Relaxed point defects in CoFe3B8 (Pm)

Each is one defect in a periodic cell, named by the atoms that it adds and removes. Nearby atoms may have rearranged, and its site needn't be the most stable one. Unless it was free, the lattice is the bulk crystal's, which may come from another functional.

Cu in place of one Fe atom (B64Co8CuFe23, net moment 8 μB), relaxed in r2SCAN:
96
Lattice="0 -9.5537 0 9.6235 0 -0.0026 4.8097 4.7769 7.4277" pbc="T T T"
B 3.191 -8.025 0.386
B 8.013 -8.025 0.428
B 3.191 -6.303 0.386
B 8.013 -6.303 0.428
Co 9.502 -4.764 0.44
B 3.18 -3.251 0.396
B 7.996 -3.25 0.398
B 3.18 -1.523 0.396
B 7.997 -1.524 0.398
Co 9.502 -0.011 0.439
Co 4.7 -4.776 0.463
Co 4.699 0.002 0.463
B 10.431 -8.035 1.409
B 10.432 -6.293 1.407
Fe 2.305 -4.773 1.399
Fe 7.087 -4.773 1.4
Fe 2.305 -0.001 1.399
Fe 7.087 -0.001 1.4
B 5.594 -8.026 1.457
B 5.593 -6.302 1.457
B 5.597 -3.247 1.461
B 10.404 -3.249 1.455
B 5.597 -1.526 1.461
B 10.404 -1.525 1.455
B 8.827 -5.65 2.218
B 8.829 0.876 2.218
Fe 2.545 -7.164 2.304
Fe 7.315 -7.164 2.32
B 4.026 -5.642 2.262
B 4.02 -3.904 2.257
B 8.831 -3.922 2.265
Fe 2.517 -2.387 2.322
Fe 7.322 -2.387 2.321
B 4.02 -0.87 2.257
B 8.831 -0.851 2.265
B 4.025 0.868 2.262
Fe 4.922 -7.164 3.24
Fe 4.916 -2.387 3.238
Fe 9.735 -2.387 3.235
Cu 9.817 -7.163 3.307
B 6.439 -5.632 3.316
B 11.327 -5.601 3.302
B 6.448 -3.909 3.32
B 11.251 -3.899 3.321
B 6.448 -0.865 3.32
B 11.251 -0.875 3.321
B 11.326 0.828 3.301
B 6.439 0.858 3.316
B 3.175 -6.304 4.112
B 7.941 -6.293 4.11
B 7.995 -3.25 4.101
B 3.18 -3.248 4.117
B 3.18 -1.526 4.117
B 7.995 -1.523 4.101
B 3.175 1.531 4.112
B 7.941 1.519 4.11
Co 4.684 -4.776 4.169
Co 9.503 -4.765 4.18
Co 4.684 0.002 4.169
Co 9.504 -0.009 4.18
Fe 7.1 -4.763 5.119
Fe 11.916 -4.77 5.119
Fe 7.1 -0.011 5.119
Fe 11.916 -0.003 5.119
B 5.595 -3.251 5.165
B 10.409 -3.25 5.171
B 5.595 -1.523 5.165
B 10.409 -1.524 5.171
B 5.604 1.525 5.171
B 10.422 1.521 5.239
B 5.604 3.255 5.171
B 10.422 3.258 5.24
B 8.834 -5.651 5.954
B 4.025 -5.644 5.971
B 4.017 -3.908 5.964
B 8.832 -3.908 5.975
Fe 7.326 -2.387 6.03
Fe 12.138 -2.387 6.039
B 4.017 -0.866 5.964
B 8.832 -0.866 5.975
B 4.025 0.87 5.971
B 8.834 0.877 5.953
Fe 7.336 2.39 6.04
Fe 12.153 2.39 6.044
Fe 4.923 -2.387 6.941
Fe 9.737 -2.387 6.946
B 6.452 -3.911 7.037
B 11.273 -3.905 7.041
B 6.453 -0.862 7.037
B 11.273 -0.869 7.041
B 6.449 0.866 7.033
B 11.264 0.863 7.021
Fe 4.924 2.39 6.955
Fe 9.73 2.39 6.972
B 6.449 3.914 7.033
B 11.265 3.917 7.021

Cu in place of one Co atom (B64Co7CuFe24, net moment 9.8 μB), relaxed in r2SCAN:
96
Lattice="0 -9.5537 0 9.6235 0 -0.0026 4.8097 4.7769 7.4277" pbc="T T T"
B 3.135 -7.988 0.401
B 8.008 -8.024 0.4
B 3.198 -6.285 0.394
B 8 -6.299 0.399
B 3.198 -3.266 0.394
B 8 -3.251 0.399
B 3.135 -1.562 0.401
B 8.008 -1.527 0.4
Cu 4.651 0.001 0.419
Co 4.695 -4.775 0.451
Co 9.517 -4.775 0.457
Co 9.517 0.001 0.467
Fe 2.291 -4.775 1.403
Fe 7.111 -4.775 1.403
Fe 2.302 0.001 1.41
Fe 7.087 0.001 1.398
B 5.61 -8.013 1.48
B 10.409 -8.027 1.458
B 5.6 -6.303 1.456
B 10.41 -6.301 1.456
B 5.6 -3.248 1.456
B 10.41 -3.25 1.456
B 5.609 -1.538 1.48
B 10.409 -1.524 1.458
Fe 2.508 -7.164 2.323
Fe 7.34 -7.159 2.326
B 4.024 -5.643 2.254
B 8.834 -5.644 2.252
B 4.024 -3.908 2.254
B 8.834 -3.907 2.253
Fe 2.508 -2.387 2.322
Fe 7.34 -2.392 2.326
B 3.998 -0.873 2.336
B 8.835 -0.866 2.258
B 3.997 0.876 2.336
B 8.835 0.869 2.258
Fe 9.737 -7.162 3.234
Fe 9.737 -2.389 3.234
Fe 4.93 -7.157 3.25
B 6.457 -5.637 3.318
B 11.272 -5.64 3.312
B 6.457 -3.914 3.318
B 11.273 -3.911 3.312
Fe 4.93 -2.394 3.251
B 6.446 -0.859 3.307
B 11.262 -0.862 3.328
B 6.446 0.862 3.307
B 11.262 0.865 3.328
B 3.192 -6.297 4.107
B 8 -6.303 4.116
Co 9.516 -4.775 4.136
B 3.192 -3.253 4.107
B 8 -3.248 4.116
B 3.186 -1.525 4.112
B 7.991 -1.517 4.101
B 3.186 1.528 4.112
B 7.991 1.52 4.102
Co 4.695 -4.776 4.175
Co 4.695 0.002 4.2
Co 9.499 0.001 4.172
Fe 7.086 -4.775 5.114
Fe 11.919 -4.775 5.105
Fe 7.106 0.001 5.118
Fe 11.92 0.001 5.125
B 10.415 -3.257 5.175
B 5.591 -3.246 5.172
B 5.602 -1.525 5.177
B 10.41 -1.528 5.166
B 5.602 1.528 5.178
B 10.41 1.53 5.165
B 5.591 3.249 5.172
B 10.415 3.26 5.175
B 8.816 -5.658 5.876
B 8.816 -3.893 5.876
B 4.019 -5.643 5.98
B 4.019 -3.908 5.98
Fe 7.325 -2.377 6.035
Fe 12.142 -2.372 6.036
B 4.023 -0.868 5.981
B 8.836 -0.869 5.969
B 4.023 0.871 5.982
B 8.836 0.872 5.969
Fe 7.325 2.38 6.035
Fe 12.142 2.375 6.036
Fe 9.735 -2.4 6.949
Fe 9.735 2.402 6.949
B 6.459 -3.917 7.028
B 11.315 -3.909 7.02
Fe 4.925 -2.384 6.956
B 6.457 -0.86 7.031
B 11.266 -0.861 7.04
B 6.457 0.863 7.031
B 11.266 0.864 7.04
Fe 4.925 2.387 6.956
B 6.459 3.92 7.028
B 11.315 3.912 7.02

Cu in place of one B atom (B63Co8CuFe24, net moment 5.8 μB), relaxed in r2SCAN:
96
Lattice="0 -9.5537 0 9.6235 0 -0.0026 4.8097 4.7769 7.4277" pbc="T T T"
B 3.154 -1.525 0.345
Co 4.737 -0.07 0.33
B 3.165 -8.051 0.405
B 7.992 -8.019 0.405
B 3.173 -6.318 0.424
B 7.996 -6.294 0.393
B 3.178 -3.272 0.376
B 7.994 -3.253 0.388
B 7.993 -1.528 0.399
Co 4.697 -4.777 0.454
Co 9.51 -4.777 0.467
Co 9.483 0.004 0.46
B 5.711 -8.005 1.393
B 10.39 -6.304 1.45
Fe 2.291 -4.763 1.41
Fe 7.11 -4.77 1.405
B 5.645 -1.538 1.429
Fe 2.187 -0.051 1.354
Fe 7.109 0 1.403
B 10.403 -8.031 1.467
B 5.588 -6.297 1.483
B 5.613 -3.271 1.464
B 10.397 -3.254 1.455
B 10.376 -1.538 1.452
B 3.979 -1.111 1.95
Fe 7.341 -7.155 2.328
Fe 2.444 -7.08 2.328
B 4.007 -5.649 2.257
B 8.828 -5.642 2.263
B 4.017 -3.903 2.25
B 8.826 -3.905 2.261
Fe 2.485 -2.413 2.312
Fe 7.319 -2.381 2.324
B 8.817 -0.864 2.271
Cu 4.057 0.797 2.311
B 8.823 0.872 2.272
Fe 9.718 -7.16 3.242
Fe 4.905 -2.379 3.231
Fe 9.719 -2.387 3.239
Fe 4.985 -7.027 3.324
B 6.475 -5.619 3.325
B 11.258 -5.623 3.349
B 6.455 -3.9 3.316
B 11.256 -3.903 3.338
B 6.432 -0.858 3.343
B 11.269 -0.86 3.311
B 6.383 0.875 3.306
B 11.287 0.87 3.288
B 3.193 -6.277 4.108
B 7.999 -6.3 4.124
B 3.181 -3.243 4.117
B 7.989 -3.243 4.117
B 3.186 -1.514 4.103
B 7.985 -1.517 4.116
B 7.976 1.521 4.103
B 3.195 1.552 4.106
Co 9.504 -4.772 4.167
Co 4.7 -4.733 4.184
Co 9.503 -0.002 4.173
Co 4.758 -0.017 4.338
Fe 7.107 -4.768 5.116
Fe 11.926 -4.765 5.127
Fe 7.119 0.003 5.133
Fe 11.944 0.007 5.112
B 5.599 -3.251 5.192
B 10.406 -3.243 5.162
B 5.605 -1.541 5.19
B 10.414 -1.517 5.169
B 10.42 1.517 5.16
B 5.601 1.556 5.185
B 10.41 3.245 5.155
B 5.605 3.276 5.194
B 8.834 -5.659 5.944
B 4.01 -5.638 5.974
B 4.014 -3.898 5.976
B 8.834 -3.914 5.963
Fe 7.323 -2.388 6.047
Fe 12.132 -2.382 6.032
B 4.032 -0.871 6.017
B 8.834 -0.878 5.971
B 4.038 0.875 6.007
B 8.837 0.859 5.965
Fe 7.326 2.381 6.042
Fe 12.136 2.391 6.029
Fe 9.737 2.363 6.936
B 6.443 -3.915 7.028
B 11.266 -3.91 7.028
Fe 4.913 -2.398 6.967
Fe 9.732 -2.399 6.953
B 6.456 -0.865 7.047
B 11.263 -0.861 7.03
B 6.444 0.864 7.039
B 11.266 0.864 7.027
Fe 4.911 2.404 6.963
B 6.427 3.907 7.004
B 11.281 3.913 7.015
